Relaxed point defects in Ga2S2Sb (P-3)

Each is one defect in a periodic cell, named by the atoms that it adds and removes. Nearby atoms may have rearranged, and its site needn't be the most stable one. Unless it was free, the lattice is the bulk crystal's, which may come from another functional.

One interstitial Sb atom (Ga72S72Sb37, charge -1), relaxed in r2SCAN+rVV10:
181
Lattice="10.7768 6.222 0 0 12.444 0 0 0 33.001" pbc="T T T"
Ga 0.03 0.117 1.189
Ga 1.826 3.228 1.189
Ga 5.418 3.227 1.191
Ga 0.031 6.34 1.188
Ga 3.622 6.339 1.189
Ga 7.215 6.338 1.191
Ga 1.826 9.449 1.19
Ga 5.418 9.45 1.189
Ga 9.011 9.45 1.189
Ga 3.622 12.561 1.189
Ga 7.214 12.563 1.187
Ga 9.01 15.672 1.191
S 0.032 2.191 2.254
S 3.622 2.192 2.256
S 1.827 5.303 2.256
S 5.419 5.303 2.256
S 9.012 5.303 2.257
S 0.031 8.413 2.256
S 3.624 8.413 2.256
S 7.215 8.414 2.256
S 1.827 11.524 2.254
S 5.42 11.526 2.253
S 9.011 11.526 2.252
S 7.216 14.635 2.257
S 0.132 0.298 5.417
S 1.916 3.411 5.412
S 5.503 3.396 5.42
S 0.127 6.509 5.421
S 3.711 6.517 5.425
S 7.306 6.51 5.426
S 1.917 9.624 5.419
S 5.49 9.628 5.383
S 9.119 9.634 5.382
S 3.712 12.729 5.409
S 7.308 12.733 5.426
S 9.108 15.837 5.413
Ga 7.307 8.618 6.435
Ga 0.122 2.376 6.485
Ga 3.7 2.356 6.484
Ga 1.922 5.478 6.501
Ga 5.504 5.471 6.489
Ga 9.116 5.471 6.476
Ga 0.129 8.582 6.492
Ga 3.716 8.594 6.495
Ga 1.923 11.697 6.491
Ga 5.506 11.69 6.48
Ga 9.109 11.692 6.485
Ga 7.307 14.813 6.489
Ga 0.127 2.391 8.923
Ga 3.707 2.36 8.915
Ga 1.93 5.487 8.943
Ga 5.505 5.485 8.921
Ga 9.13 5.488 8.903
Ga 0.132 8.59 8.926
Ga 3.723 8.604 8.938
Ga 7.313 8.651 8.856
Ga 1.928 11.703 8.929
Ga 5.511 11.695 8.916
Ga 9.114 11.704 8.922
Ga 7.307 14.819 8.921
S 7.326 6.575 9.887
S 0.132 0.315 9.981
S 1.924 3.41 10.007
S 5.498 3.402 9.981
S 0.125 6.519 10
S 3.727 6.531 10.004
S 1.918 9.633 10.005
S 5.526 9.635 9.997
S 9.097 9.636 9.989
S 3.724 12.734 9.99
S 7.308 12.741 9.972
S 9.109 15.862 9.986
Sb 7.058 4.977 12.666
Sb 7.558 14.714 13.209
Sb 10.015 17.846 13.434
Sb 10.602 9.677 13.774
Sb 3.237 13.785 13.761
Sb 3.457 5.543 13.907
Sb 0.02 7.545 13.902
Sb 6.908 11.587 13.914
Sb 6.794 7.837 13.998
Sb 3.381 9.759 13.994
Sb 5.692 13.855 15.224
Sb 5.966 5.424 15.311
Sb 9.392 7.537 15.26
Sb 1.872 11.8 15.333
Sb 9.26 15.774 15.274
Sb 2.192 3.447 15.41
Sb 9.398 11.719 15.397
Sb 2.319 7.594 15.567
Sb 5.685 9.773 15.723
Sb 0.993 9.772 17.738
Sb 0.995 5.635 17.826
Sb 8.193 9.764 17.823
Sb 4.458 11.919 17.773
Sb 8.128 13.913 17.795
Sb 1.021 1.516 17.938
Sb 4.59 3.594 17.892
Sb 8.207 5.698 17.922
Sb 4.663 7.635 17.931
Sb 3.357 9.792 19.374
Sb 6.899 11.828 19.352
Sb 10.532 13.938 19.374
Sb 7.022 16.013 19.439
Sb 10.652 18.018 19.449
Sb 3.334 5.607 19.505
Sb 10.547 9.847 19.481
Sb 3.425 13.979 19.528
Sb 7.049 7.768 19.555
S 0.043 0.055 23.032
S 1.836 3.148 22.976
S 5.411 3.147 22.98
S 0.042 6.247 22.988
S 7.225 6.243 22.997
S 3.64 6.276 23.042
S 1.819 9.369 22.985
S 5.425 9.369 22.979
S 9.004 9.365 22.989
S 3.629 12.464 22.993
S 7.23 12.495 23.014
S 9.021 15.593 22.98
Ga 0.033 4.173 24.049
Ga 1.852 1.088 24.069
Ga 3.622 4.179 24.062
Ga 7.216 4.168 24.053
Ga 1.819 7.304 24.067
Ga 5.448 7.309 24.075
Ga 9.006 7.3 24.071
Ga 0.031 10.406 24.062
Ga 3.624 10.392 24.054
Ga 7.214 10.409 24.055
Ga 5.416 13.521 24.054
Ga 9.035 13.526 24.062
Ga 1.839 1.089 26.502
Ga 0.034 4.178 26.487
Ga 3.62 4.186 26.497
Ga 7.217 4.176 26.491
Ga 1.825 7.303 26.499
Ga 5.437 7.309 26.506
Ga 9.009 7.299 26.501
Ga 0.03 10.411 26.497
Ga 3.624 10.4 26.492
Ga 7.213 10.413 26.49
Ga 5.418 13.523 26.489
Ga 9.023 13.529 26.496
S 0.039 0.045 27.557
S 5.418 3.15 27.563
S 1.829 3.157 27.578
S 7.222 6.25 27.568
S 0.035 6.253 27.561
S 3.631 6.267 27.553
S 1.826 9.375 27.569
S 5.424 9.38 27.576
S 9.01 9.376 27.561
S 3.63 12.477 27.56
S 7.221 12.49 27.551
S 9.016 15.598 27.573
S 1.82 1.142 30.694
S 0.024 4.253 30.694
S 3.617 4.253 30.694
S 7.209 4.252 30.697
S 1.821 7.364 30.693
S 5.413 7.364 30.694
S 9.005 7.364 30.694
S 0.024 10.474 30.694
S 3.616 10.474 30.695
S 7.209 10.475 30.694
S 5.412 13.587 30.693
S 9.006 13.587 30.693
Ga 0.025 0.105 31.76
Ga 1.821 3.216 31.76
Ga 5.413 3.216 31.763
Ga 0.026 6.327 31.76
Ga 3.618 6.327 31.761
Ga 7.21 6.327 31.763
Ga 1.821 9.437 31.761
Ga 5.414 9.438 31.761
Ga 9.005 9.438 31.761
Ga 3.617 12.549 31.76
Ga 7.21 12.55 31.758
Ga 9.006 15.66 31.762

One interstitial Sb atom (Ga72S72Sb37, charge -3), relaxed in r2SCAN+rVV10:
181
Lattice="10.7768 6.222 0 0 12.444 0 0 0 33.001" pbc="T T T"
Ga 0.073 0.147 1.186
Ga 1.87 3.258 1.185
Ga 5.462 3.258 1.189
Ga 0.074 6.37 1.185
Ga 3.666 6.369 1.188
Ga 7.257 6.369 1.189
Ga 1.869 9.479 1.187
Ga 5.462 9.48 1.186
Ga 9.054 9.48 1.188
Ga 3.665 12.591 1.186
Ga 7.258 12.592 1.184
Ga 9.055 15.701 1.189
S 0.079 2.22 2.257
S 3.669 2.22 2.259
S 1.873 5.331 2.257
S 5.466 5.331 2.261
S 9.059 5.332 2.259
S 0.079 8.442 2.26
S 3.67 8.442 2.258
S 7.262 8.443 2.259
S 1.874 11.553 2.257
S 5.467 11.554 2.255
S 9.058 11.555 2.256
S 7.263 14.663 2.26
S 5.533 9.595 5.333
S 9.157 9.602 5.332
S 0.17 0.267 5.362
S 1.956 3.379 5.356
S 5.543 3.366 5.365
S 0.168 6.48 5.364
S 3.749 6.487 5.367
S 7.345 6.482 5.369
S 1.959 9.592 5.364
S 3.751 12.696 5.35
S 7.347 12.7 5.365
S 9.147 15.81 5.357
Ga 0.168 2.343 6.429
Ga 3.744 2.32 6.422
Ga 1.966 5.443 6.442
Ga 5.548 5.441 6.429
Ga 9.158 5.44 6.418
Ga 0.172 8.55 6.431
Ga 3.762 8.559 6.438
Ga 7.352 8.582 6.387
Ga 1.967 11.664 6.432
Ga 5.55 11.656 6.421
Ga 9.155 11.66 6.425
Ga 7.352 14.777 6.425
Ga 3.744 2.322 8.848
Ga 9.172 5.454 8.841
Ga 7.356 8.613 8.807
Ga 0.173 2.355 8.862
Ga 1.974 5.451 8.878
Ga 5.549 5.452 8.854
Ga 0.176 8.557 8.861
Ga 3.768 8.567 8.875
Ga 1.971 11.669 8.865
Ga 5.552 11.659 8.851
Ga 9.159 11.67 8.856
Ga 7.353 14.779 8.851
S 7.365 6.535 9.842
S 0.171 0.28 9.927
S 5.537 3.364 9.906
S 0.166 6.488 9.94
S 3.768 6.496 9.95
S 1.959 9.599 9.947
S 5.564 9.602 9.942
S 9.141 9.605 9.934
S 3.764 12.702 9.934
S 7.347 12.705 9.912
S 9.148 15.826 9.922
S 1.966 3.377 9.95
Sb 7.018 4.891 12.642
Sb 7.524 14.614 13.169
Sb 9.943 17.738 13.388
Sb 10.567 9.578 13.811
Sb 3.188 13.662 13.751
Sb 3.428 5.446 13.933
Sb 10.774 13.658 13.929
Sb 6.76 7.732 14.034
Sb 3.344 9.667 14.041
Sb 6.89 11.485 13.953
Sb 5.654 13.777 15.2
Sb 5.949 5.303 15.324
Sb 9.376 7.406 15.269
Sb 9.206 15.681 15.252
Sb 2.175 3.329 15.419
Sb 9.374 11.624 15.446
Sb 1.828 11.705 15.372
Sb 2.288 7.49 15.608
Sb 5.656 9.671 15.763
Sb 0.955 9.682 17.774
Sb 4.417 11.835 17.792
Sb 8.079 13.818 17.807
Sb 4.562 3.523 17.948
Sb 0.974 5.525 17.868
Sb 8.163 9.663 17.864
Sb 0.973 1.428 17.981
Sb 8.156 5.615 17.987
Sb 4.629 7.541 17.984
Sb 3.32 9.717 19.408
Sb 6.861 11.736 19.383
Sb 10.483 13.832 19.388
Sb 10.51 9.757 19.542
Sb 6.998 15.905 19.496
Sb 10.617 17.923 19.5
Sb 3.298 5.521 19.576
Sb 7.005 7.697 19.619
Sb 3.388 13.887 19.559
S 1.796 3.214 23.011
S 5.369 3.217 23.018
S 0.005 6.311 23.026
S 7.185 6.307 23.045
S 1.777 9.434 23.019
S 5.383 9.432 23.014
S 8.961 9.433 23.032
S 3.591 12.528 23.035
S 7.186 12.561 23.04
S 8.979 15.659 23.014
S -0.001 0.122 23.059
S 3.599 6.347 23.076
Ga 1.804 1.151 24.105
Ga 7.171 4.235 24.101
Ga 3.577 4.253 24.103
Ga 1.775 7.373 24.112
Ga 5.401 7.377 24.122
Ga 8.965 7.369 24.116
Ga 3.578 10.458 24.099
Ga 7.165 10.481 24.096
Ga 10.767 10.464 24.094
Ga 5.374 13.59 24.097
Ga 8.987 13.59 24.095
Ga 10.763 16.699 24.099
Ga 1.796 1.151 26.533
Ga 7.172 4.246 26.531
Ga 3.58 4.256 26.531
Ga 1.78 7.374 26.539
Ga 5.393 7.374 26.548
Ga 8.967 7.37 26.543
Ga 3.578 10.47 26.528
Ga 7.169 10.484 26.525
Ga 10.767 10.471 26.524
Ga 5.376 13.594 26.525
Ga 8.981 13.592 26.524
Ga 10.767 16.703 26.528
S 0.002 0.11 27.593
S 1.793 3.22 27.606
S 5.38 3.216 27.603
S 3.59 6.332 27.591
S 7.186 6.316 27.608
S 1.787 9.443 27.608
S 5.386 9.447 27.61
S 8.971 9.445 27.598
S 3.594 12.544 27.595
S 10.773 12.542 27.598
S 7.184 12.558 27.586
S 8.98 15.66 27.6
S 1.828 1.196 30.691
S 0.032 4.307 30.692
S 3.625 4.307 30.692
S 7.217 4.306 30.694
S 1.83 7.418 30.691
S 5.421 7.418 30.693
S 9.013 7.418 30.692
S 0.031 10.529 30.692
S 3.624 10.529 30.692
S 7.217 10.529 30.691
S 5.42 13.641 30.691
S 9.014 13.641 30.691
Ga 0.036 0.157 31.763
Ga 1.832 3.268 31.761
Ga 5.425 3.268 31.765
Ga 0.037 6.38 31.761
Ga 3.629 6.379 31.764
Ga 7.221 6.379 31.764
Ga 1.832 9.489 31.763
Ga 5.424 9.49 31.763
Ga 9.017 9.49 31.764
Ga 3.629 12.601 31.762
Ga 7.221 12.602 31.761
Ga 9.017 15.711 31.766

One interstitial S atom (Ga72S73Sb36, charge -2), loosely relaxed in r2SCAN+rVV10:
181
Lattice="10.7768 6.222 0 0 12.444 0 0 0 33.001" pbc="T T T"
Ga 1.76 3.088 1.157
Ga 3.555 6.2 1.157
Ga 7.148 6.199 1.156
Ga 10.739 6.199 1.157
Ga 1.76 9.309 1.157
Ga 5.352 9.31 1.157
Ga 8.944 9.31 1.157
Ga 3.556 12.421 1.159
Ga 7.146 12.421 1.158
Ga 10.741 12.42 1.157
Ga 5.352 15.532 1.158
Ga 8.943 15.532 1.156
S 1.761 5.16 2.226
S 5.353 5.161 2.225
S 3.557 8.271 2.226
S 7.149 8.271 2.225
S 10.742 8.272 2.225
S 1.76 11.382 2.226
S 5.353 11.381 2.228
S 8.945 11.382 2.226
S 3.557 14.493 2.227
S 7.149 14.493 2.227
S 10.741 14.493 2.223
S 8.944 17.603 2.226
S 1.669 3.049 5.346
S 5.267 3.048 5.343
S 10.63 6.164 5.328
S 1.672 9.243 5.323
S 5.264 9.267 5.348
S 8.854 9.256 5.341
S 10.663 12.384 5.334
S 8.859 15.49 5.349
S 3.471 6.154 5.367
S 7.052 6.161 5.359
S 3.464 12.382 5.363
S 7.063 12.378 5.366
Ga 3.47 2.021 6.421
Ga 1.668 5.118 6.424
Ga 5.268 5.111 6.43
Ga 8.852 5.118 6.419
Ga 3.471 8.233 6.422
Ga 7.058 8.233 6.428
Ga 10.655 8.227 6.416
Ga 1.645 11.321 6.371
Ga 5.264 11.334 6.431
Ga 8.881 11.331 6.399
Ga 10.656 14.448 6.42
Ga 7.063 14.459 6.424
Ga 1.627 11.324 8.788
Ga 8.875 11.335 8.823
Ga 3.455 2.012 8.853
Ga 1.657 5.118 8.861
Ga 5.257 5.098 8.866
Ga 8.833 5.117 8.855
Ga 3.463 8.237 8.86
Ga 7.047 8.235 8.867
Ga 10.644 8.229 8.852
Ga 5.248 11.342 8.866
Ga 10.65 14.447 8.859
Ga 7.054 14.451 8.858
S 1.659 3.044 9.932
S 10.635 6.148 9.9
S 3.457 6.155 9.917
S 7.043 6.158 9.936
S 1.661 9.276 9.921
S 5.252 9.272 9.946
S 8.853 9.271 9.923
S 3.393 12.361 9.852
S 7.083 12.362 9.876
S 10.643 12.378 9.935
S 5.254 15.473 9.947
S 8.85 15.488 9.929
S 5.112 12.611 12.405
Sb 3.868 10.555 13.662
Sb 7.358 12.557 13.686
Sb 3.868 14.568 13.713
Sb 7.414 8.376 13.84
Sb 0.233 12.542 13.847
Sb 7.409 16.683 13.832
Sb 0.241 4.295 13.976
Sb 3.751 6.324 13.98
Sb 0.261 8.325 13.996
Sb 6.221 6.307 15.442
Sb 6.218 10.494 15.367
Sb 2.654 12.544 15.389
Sb 6.224 14.605 15.407
Sb 9.799 16.699 15.441
Sb 9.802 8.381 15.453
Sb 2.674 8.483 15.538
Sb 2.65 4.191 15.556
Sb 9.751 12.539 15.59
Sb 1.439 6.39 17.769
Sb 5.034 8.464 17.849
Sb 5.037 12.627 17.838
Sb 1.43 2.281 17.871
Sb 5.011 4.34 17.871
Sb 8.616 6.4 17.874
Sb 1.437 10.501 17.856
Sb 8.672 10.525 17.881
Sb 8.681 14.696 17.869
Sb 0.259 0.164 19.416
Sb 3.838 2.243 19.448
Sb 7.424 4.31 19.437
Sb 3.845 10.553 19.426
Sb 7.441 12.62 19.4
Sb 0.274 4.362 19.494
Sb 3.821 6.429 19.45
Sb 0.298 8.432 19.492
Sb 7.419 8.467 19.477
S 1.792 3.111 23
S 5.389 3.119 23.003
S 7.178 6.229 23
S 1.797 9.342 23.002
S 5.384 9.333 22.999
S 8.981 9.341 23.003
S 3.585 12.452 23.002
S 10.769 12.452 23.001
S 8.976 15.555 22.998
S 3.58 6.219 23.064
S 10.766 6.221 23.063
S 7.174 12.443 23.063
Ga 1.797 1.048 24.088
Ga 3.584 4.133 24.09
Ga 7.181 4.157 24.076
Ga 1.772 7.275 24.086
Ga 5.389 7.268 24.086
Ga 8.957 7.275 24.087
Ga 3.589 10.379 24.076
Ga 7.176 10.354 24.089
Ga 10.773 10.38 24.075
Ga 5.365 13.497 24.087
Ga 8.982 13.493 24.088
Ga 10.769 16.577 24.088
Ga 1.787 1.048 26.517
Ga 3.576 4.143 26.518
Ga 7.177 4.154 26.51
Ga 1.776 7.272 26.514
Ga 5.379 7.27 26.515
Ga 8.96 7.271 26.515
Ga 3.586 10.377 26.51
Ga 7.168 10.365 26.517
Ga 10.77 10.376 26.509
Ga 5.369 13.493 26.515
Ga 8.969 13.494 26.517
Ga 10.761 16.587 26.517
S 1.784 3.114 27.594
S 5.384 3.119 27.583
S 3.58 6.225 27.566
S 7.174 6.224 27.582
S 10.765 6.225 27.566
S 1.792 9.341 27.582
S 5.377 9.335 27.593
S 8.976 9.34 27.582
S 3.583 12.447 27.583
S 7.173 12.446 27.568
S 10.766 12.446 27.581
S 8.969 15.559 27.594
S 1.754 1.026 30.667
S 3.55 4.137 30.665
S 7.141 4.138 30.666
S 1.754 7.248 30.665
S 5.346 7.248 30.665
S 8.939 7.248 30.666
S 3.55 10.36 30.667
S 7.142 10.359 30.665
S 10.734 10.359 30.666
S 5.346 13.47 30.666
S 8.938 13.47 30.666
S 10.734 16.58 30.666
Ga 1.757 3.099 31.733
Ga 5.349 3.099 31.733
Ga 3.553 6.21 31.733
Ga 7.144 6.21 31.732
Ga 10.737 6.209 31.733
Ga 1.757 9.321 31.733
Ga 5.349 9.321 31.733
Ga 8.941 9.321 31.733
Ga 3.553 12.432 31.735
Ga 7.145 12.431 31.734
Ga 10.738 12.431 31.733
Ga 8.94 15.543 31.732

Ga in place of one S atom (Ga73S71Sb36, charge -3, atomic moments summing to 0.9 μB), loosely relaxed in r2SCAN+rVV10:
180
Lattice="10.7768 6.222 0 0 12.444 0 0 0 33.001" pbc="T T T"
Ga 1.803 3.099 1.237
Ga 0.005 6.216 1.234
Ga 3.596 6.217 1.235
Ga 7.188 6.214 1.235
Ga 1.803 9.331 1.236
Ga 5.39 9.33 1.235
Ga 8.987 9.325 1.236
Ga 0.009 12.436 1.236
Ga 3.596 12.436 1.239
Ga 7.184 12.436 1.236
Ga 5.39 15.544 1.237
Ga 8.985 15.547 1.236
S 0.007 2.065 2.305
S 1.802 5.176 2.3
S 5.393 5.176 2.301
S 0.008 8.291 2.301
S 3.598 8.29 2.305
S 7.188 8.29 2.299
S 1.803 11.401 2.31
S 5.393 11.4 2.308
S 8.985 11.401 2.3
S 3.598 14.508 2.308
S 7.19 14.51 2.304
S 8.988 17.622 2.301
S 0.006 6.229 5.506
S 7.187 6.228 5.515
S 8.977 9.319 5.516
S 8.984 15.548 5.522
S 1.819 3.087 5.579
S 3.592 6.228 5.559
S 1.798 9.376 5.627
S 5.384 9.363 5.597
S 0.043 12.423 5.644
S 7.151 12.431 5.617
S 5.366 15.533 5.574
S 3.589 12.44 5.691
Ga 1.784 5.171 6.603
Ga 5.403 5.172 6.601
Ga 3.593 8.306 6.645
Ga 7.18 8.297 6.615
Ga 10.774 8.308 6.63
Ga 8.995 11.396 6.582
Ga 7.186 14.532 6.625
Ga 10.776 14.514 6.618
Ga 8.969 17.619 6.603
Ga 5.368 11.405 6.842
Ga 3.595 14.512 6.819
Ga 1.831 11.415 6.889
Ga 1.773 5.173 9.031
Ga 5.418 5.18 9.027
Ga 8.943 5.175 9.027
Ga 7.19 8.278 9.05
Ga 9.026 11.396 9.006
Ga 3.595 8.298 9.079
Ga 10.766 8.32 9.063
Ga 7.197 14.545 9.059
Ga 10.766 14.489 9.051
Ga 5.263 11.478 9.339
Ga 3.602 14.341 9.313
Ga 1.946 11.48 9.399
S 3.596 6.185 10.05
S 1.736 3.174 10.137
S 5.459 3.186 10.142
S 0.001 6.206 10.12
S 7.183 6.22 10.119
S 10.661 6.242 10.069
S 8.96 9.349 10.12
S 7.307 12.465 10.05
S 9.004 15.566 10.124
S 1.755 9.206 10.16
S 5.427 9.223 10.157
Ga 3.642 12.433 10.87
Sb 3.528 14.287 13.109
Sb 3.545 10.435 13.193
Sb 7.157 4.159 13.496
Sb 7.265 12.418 13.533
Sb 3.537 6.162 13.643
Sb 10.694 6.225 13.585
Sb 7.194 8.269 13.55
Sb 10.752 14.474 13.6
Sb 0.034 4.154 13.667
Sb 5.817 14.491 14.919
Sb 5.857 10.392 14.981
Sb 2.424 12.393 14.968
Sb 2.406 8.334 15.114
Sb 2.474 4.003 15.192
Sb 5.976 6.206 15.167
Sb 9.555 8.304 15.222
Sb 9.566 12.436 15.248
Sb 9.524 16.563 15.161
Sb 1.23 6.249 17.464
Sb 1.188 10.403 17.537
Sb 1.201 2.167 17.588
Sb 8.377 6.298 17.61
Sb 4.793 8.37 17.579
Sb 8.352 10.441 17.603
Sb 4.782 12.544 17.575
Sb 8.328 14.602 17.562
Sb 4.797 4.239 17.658
Sb 3.584 10.46 19.148
Sb 10.756 14.551 19.121
Sb 0.014 0.041 19.153
Sb 3.582 2.147 19.214
Sb 7.217 4.225 19.237
Sb 3.551 6.347 19.185
Sb 7.166 8.359 19.214
Sb 10.757 10.451 19.168
Sb 7.165 12.531 19.192
S 1.797 3.108 22.929
S 0.004 6.219 22.933
S 7.189 6.219 22.931
S 1.799 9.33 22.926
S 5.388 9.33 22.93
S 8.983 9.33 22.929
S 3.596 12.441 22.931
S 5.392 15.552 22.93
S 8.983 15.551 22.931
S 3.597 6.215 22.973
S 0.003 12.441 22.974
S 7.189 12.439 22.973
Ga 1.803 1.042 24.018
Ga 3.589 4.134 24.019
Ga 7.182 4.149 24.01
Ga 1.786 7.265 24.016
Ga 5.396 7.264 24.018
Ga 8.969 7.265 24.017
Ga 3.587 10.37 24.009
Ga 7.181 10.357 24.018
Ga 10.773 10.37 24.01
Ga 5.378 13.485 24.016
Ga 8.988 13.486 24.019
Ga 10.775 16.58 24.018
Ga 7.179 4.151 26.447
Ga 1.785 7.266 26.449
Ga 5.386 7.266 26.449
Ga 3.586 10.372 26.446
Ga 10.771 10.37 26.447
Ga 5.377 13.486 26.449
Ga 1.793 1.045 26.45
Ga 3.582 4.143 26.451
Ga 8.968 7.265 26.45
Ga 7.174 10.366 26.45
Ga 8.978 13.488 26.451
Ga 10.768 16.588 26.45
S -0.001 -0.001 27.509
S 1.793 3.11 27.531
S 5.389 3.112 27.522
S -0.001 6.219 27.521
S 3.592 6.221 27.508
S 7.183 6.22 27.524
S 1.796 9.334 27.524
S 5.385 9.333 27.528
S 8.98 9.334 27.524
S 3.591 12.442 27.522
S 7.184 12.443 27.51
S 8.978 15.555 27.529
S 1.789 1.037 30.727
S 3.584 4.149 30.729
S 7.176 4.148 30.73
S 1.789 7.261 30.729
S 5.381 7.26 30.728
S 8.974 7.259 30.729
S 3.584 10.371 30.726
S 7.177 10.37 30.729
S 10.769 10.37 30.729
S 5.38 13.481 30.728
S 8.972 13.481 30.728
S 10.768 16.592 30.728
Ga 1.79 3.109 31.802
Ga 5.381 3.109 31.802
Ga 3.587 6.222 31.802
Ga 7.178 6.221 31.802
Ga 10.772 6.221 31.802
Ga 1.79 9.334 31.802
Ga 5.381 9.334 31.801
Ga 8.975 9.332 31.803
Ga 3.586 12.443 31.804
Ga 7.178 12.443 31.802
Ga 10.77 12.444 31.801
Ga 8.974 15.554 31.802

Sb in place of one Ga atom (Ga71S72Sb37, charge -3, atomic moments summing to 0.3 μB), relaxed in r2SCAN+rVV10:
180
Lattice="10.7768 6.222 0 0 12.444 0 0 0 33.001" pbc="T T T"
Ga 1.813 3.113 1.213
Ga 0.015 6.227 1.215
Ga 3.615 6.225 1.221
Ga 7.201 6.224 1.214
Ga 1.812 9.343 1.217
Ga 5.401 9.336 1.212
Ga 8.994 9.335 1.212
Ga 0.014 12.447 1.215
Ga 3.608 12.448 1.214
Ga 7.194 12.444 1.216
Ga 5.407 15.557 1.213
Ga 8.996 15.564 1.215
S 0.016 2.078 2.286
S 1.815 5.187 2.286
S 5.411 5.184 2.294
S 0.017 8.301 2.287
S 3.608 8.3 2.29
S 7.199 8.297 2.286
S 1.813 11.415 2.293
S 5.401 11.406 2.292
S 8.996 11.408 2.285
S 3.611 14.521 2.287
S 7.204 14.519 2.287
S 8.998 17.634 2.294
S 1.802 3.103 5.474
S 0.002 6.217 5.482
S 3.594 6.215 5.499
S 7.187 6.217 5.479
S 1.797 9.324 5.478
S 5.394 9.325 5.477
S 8.982 9.324 5.478
S 0.002 12.437 5.499
S 3.594 12.439 5.479
S 7.186 12.437 5.5
S 5.389 15.546 5.481
S 8.987 15.547 5.475
Ga 0.011 2.073 6.553
Ga 1.798 5.168 6.554
Ga 5.404 5.171 6.553
Ga 0.009 8.286 6.557
Ga 3.602 8.294 6.554
Ga 7.194 8.285 6.557
Ga 1.811 11.391 6.552
Ga 5.389 11.391 6.554
Ga 8.995 11.391 6.554
Ga 3.6 14.507 6.556
Ga 7.196 14.516 6.554
Ga 8.982 17.613 6.553
Ga 0.003 2.081 8.984
Ga 1.788 5.171 8.985
Ga 5.401 5.171 8.984
Ga 0.001 8.287 8.993
Ga 3.595 8.301 8.985
Ga 7.187 8.287 8.993
Ga 1.808 11.392 8.984
Ga 5.38 11.393 8.984
Ga 8.993 11.393 8.985
Ga 3.593 14.509 8.992
Ga 7.188 14.524 8.985
Ga 8.972 17.615 8.984
S 3.59 6.219 10.026
S 10.774 6.22 10.023
S 7.181 12.44 10.025
S 1.794 3.106 10.075
S 7.181 6.217 10.071
S 1.791 9.327 10.073
S 5.387 9.328 10.074
S 8.976 9.327 10.072
S 3.588 12.438 10.071
S 10.773 12.439 10.072
S 5.383 15.549 10.071
S 8.979 15.551 10.074
Sb 7.136 8.198 13.732
Sb 3.539 10.301 13.73
Sb 10.718 10.282 13.738
Sb 3.54 14.432 13.739
Sb 10.684 14.413 13.744
Sb 7.126 16.517 13.717
Sb 3.519 6.145 13.764
Sb 7.157 12.369 13.761
Sb 10.716 18.581 13.764
Sb 2.337 4.062 15.35
Sb 5.935 6.136 15.343
Sb 2.322 8.241 15.345
Sb 9.525 8.223 15.348
Sb 5.943 10.287 15.333
Sb 2.34 12.373 15.347
Sb 5.938 14.453 15.34
Sb 9.537 12.35 15.377
Sb 9.503 16.515 15.35
Sb 4.743 8.299 17.676
Sb 4.741 12.443 17.707
Sb 1.172 2.098 17.843
Sb 4.76 4.126 17.793
Sb 1.147 6.208 17.779
Sb 8.321 6.241 17.792
Sb 1.148 10.377 17.766
Sb 8.354 14.515 17.782
Sb 8.352 10.321 17.864
Sb 3.571 6.261 19.322
Sb 3.575 10.363 19.316
Sb 7.104 12.449 19.347
Sb 7.166 4.153 19.381
Sb 10.728 6.227 19.375
Sb 7.061 8.265 19.448
Sb 3.591 14.488 19.42
Sb 10.753 14.52 19.376
Sb 10.757 10.397 19.466
S 8.578 9.044 22.251
S 2.056 3.021 22.531
S 7.134 6.107 22.885
S 5.355 9.304 22.874
S 3.635 12.369 22.913
S 5.457 15.508 22.913
S 9.038 15.535 22.914
S 0.071 6.126 23.011
S 3.582 6.202 23.02
S 1.799 9.287 22.952
S 0.049 12.441 22.961
S 7.271 12.444 22.992
Ga 8.939 7.361 23.74
Ga 1.857 1.201 23.848
Ga 3.536 4.031 23.892
Ga 7.433 10.278 23.865
Ga 5.416 7.272 23.953
Ga 3.633 10.316 23.977
Ga 0.026 10.362 23.993
Ga 5.411 13.437 23.962
Ga 9.08 13.447 24.043
Ga 7.22 16.531 23.976
Ga 1.797 7.228 24.083
Sb 10.322 10.307 24.406
Ga 9.008 7.378 26.233
Ga 1.826 1.168 26.31
Ga 7.217 10.319 26.316
Ga 3.582 4.115 26.362
Ga 5.416 7.293 26.384
Ga 0.019 10.392 26.419
Ga 3.628 10.392 26.407
Ga 5.418 13.491 26.387
Ga 7.225 16.609 26.397
Ga 1.799 7.311 26.523
Ga 9.066 13.495 26.481
Ga 0.111 4.397 26.858
S 0.013 0.089 27.331
S 3.635 6.207 27.449
S 7.248 6.271 27.396
S 7.222 12.417 27.413
S 3.593 12.49 27.433
S 5.393 9.335 27.505
S 8.988 9.332 27.53
S 1.832 9.417 27.528
S 5.424 15.571 27.455
S 8.999 15.614 27.526
S 1.906 3.11 27.649
S 0.046 6.484 27.837
S 1.801 1.044 30.716
S 0.007 4.159 30.726
S 3.603 4.163 30.723
S 7.19 4.161 30.712
S 1.817 7.273 30.741
S 5.398 7.269 30.712
S 8.989 7.266 30.714
S 0.008 10.381 30.715
S 3.601 10.384 30.714
S 7.191 10.382 30.715
S 5.393 13.492 30.712
S 8.978 13.495 30.734
Ga 0.007 0.008 31.785
Ga 1.81 3.117 31.782
Ga 5.4 3.12 31.782
Ga 0.009 6.237 31.787
Ga 3.615 6.233 31.795
Ga 7.194 6.232 31.781
Ga 5.397 9.342 31.779
Ga 8.983 9.338 31.781
Ga 1.809 9.353 31.788
Ga 3.6 12.454 31.782
Ga 7.183 12.451 31.788
Ga 8.986 15.574 31.785
